Relaxed structures: BiITe on BiOI

In the stack, the two sheets are strained by up to about 3% to share a cell.

The stack (Bi36I36O24Te12), relaxed in r2SCAN+rVV10:
108
Lattice="12.8374 0 0 4.6916 15.1125 0 0 0 27.6864" pbc="T T F"
I 10.894 0.63 7.022
I 7.005 1.888 7.021
I 3.116 3.148 7.022
I 12.067 4.408 7.022
I 8.179 5.667 7.021
I 4.289 6.926 7.022
I 13.239 8.186 7.022
I 9.351 9.445 7.022
I 5.463 10.705 7.022
I 14.411 11.964 7.022
I 10.523 13.223 7.022
I 6.636 14.483 7.022
Bi 4.477 0.63 8.865
Bi 0.585 1.889 8.865
Bi 9.534 3.148 8.865
Bi 5.649 4.407 8.865
Bi 1.759 5.667 8.865
Bi 10.707 6.925 8.865
Bi 6.82 8.185 8.865
Bi 2.933 9.446 8.865
Bi 11.883 10.705 8.865
Bi 7.994 11.964 8.865
Bi 4.104 13.224 8.865
Bi 13.056 14.484 8.865
O 0.001 0.002 10.098
O 2.53 1.259 10.06
O 8.949 1.26 10.098
O 5.06 2.517 10.099
O 11.481 2.521 10.059
O 1.174 3.778 10.101
O 7.593 3.777 10.058
O 3.704 5.035 10.057
O 10.125 5.036 10.1
O 6.236 6.294 10.096
O 12.653 6.297 10.06
O 2.345 7.556 10.097
O 8.767 7.557 10.058
O 4.877 8.816 10.054
O 11.295 8.816 10.101
O 7.409 10.074 10.097
O 13.823 10.074 10.057
O 3.518 11.336 10.095
O 9.937 11.333 10.061
O 6.049 12.596 10.057
O 12.464 12.595 10.099
O 8.579 13.853 10.101
O 14.996 13.855 10.056
O 11.109 15.11 10.06
Bi 10.893 0.629 11.291
Bi 7.007 1.89 11.293
Bi 3.117 3.148 11.287
Bi 12.063 4.405 11.289
Bi 8.178 5.665 11.29
Bi 4.289 6.925 11.285
Bi 13.236 8.184 11.285
Bi 9.352 9.445 11.286
Bi 5.464 10.706 11.284
Bi 14.412 11.965 11.287
Bi 10.527 13.226 11.289
Bi 6.638 14.485 11.286
I 13.418 1.894 13.15
I 9.535 3.146 13.15
I 5.663 4.394 13.127
I 1.779 5.675 13.137
I 6.817 8.166 13.111
I 2.941 9.458 13.101
I 11.884 10.714 13.15
I 7.975 11.952 13.139
I 16.924 13.234 13.115
I 13.052 14.493 13.144
I 4.475 0.624 13.153
I 10.712 6.923 13.155
Te 2.464 1.447 16.874
Te 11.019 1.441 16.864
Te 6.741 1.451 16.861
Te 4.693 5.236 16.886
Te 8.976 5.231 16.866
Te 13.249 5.22 16.881
Te 6.946 9.017 16.9
Te 11.222 9.002 16.877
Te 15.498 8.994 16.907
Te 4.922 12.773 16.895
Te 9.199 12.788 16.88
Te 13.473 12.773 16.872
Bi 0.313 0.171 18.607
Bi 4.594 0.171 18.605
Bi 8.87 0.171 18.598
Bi 2.553 3.947 18.61
Bi 6.835 3.948 18.602
Bi 11.111 3.947 18.602
Bi 4.797 7.725 18.625
Bi 9.079 7.725 18.611
Bi 13.349 7.724 18.617
Bi 7.044 11.506 18.622
Bi 11.319 11.504 18.607
Bi 15.595 11.505 18.618
I 4.678 2.675 20.704
I 8.952 2.669 20.702
I 13.233 2.672 20.703
I 2.642 6.449 20.707
I 6.924 6.447 20.708
I 11.197 6.444 20.707
I 4.89 10.232 20.71
I 9.172 10.226 20.71
I 13.447 10.226 20.707
I 7.131 14.014 20.708
I 11.409 14.007 20.704
I 15.687 14.008 20.703
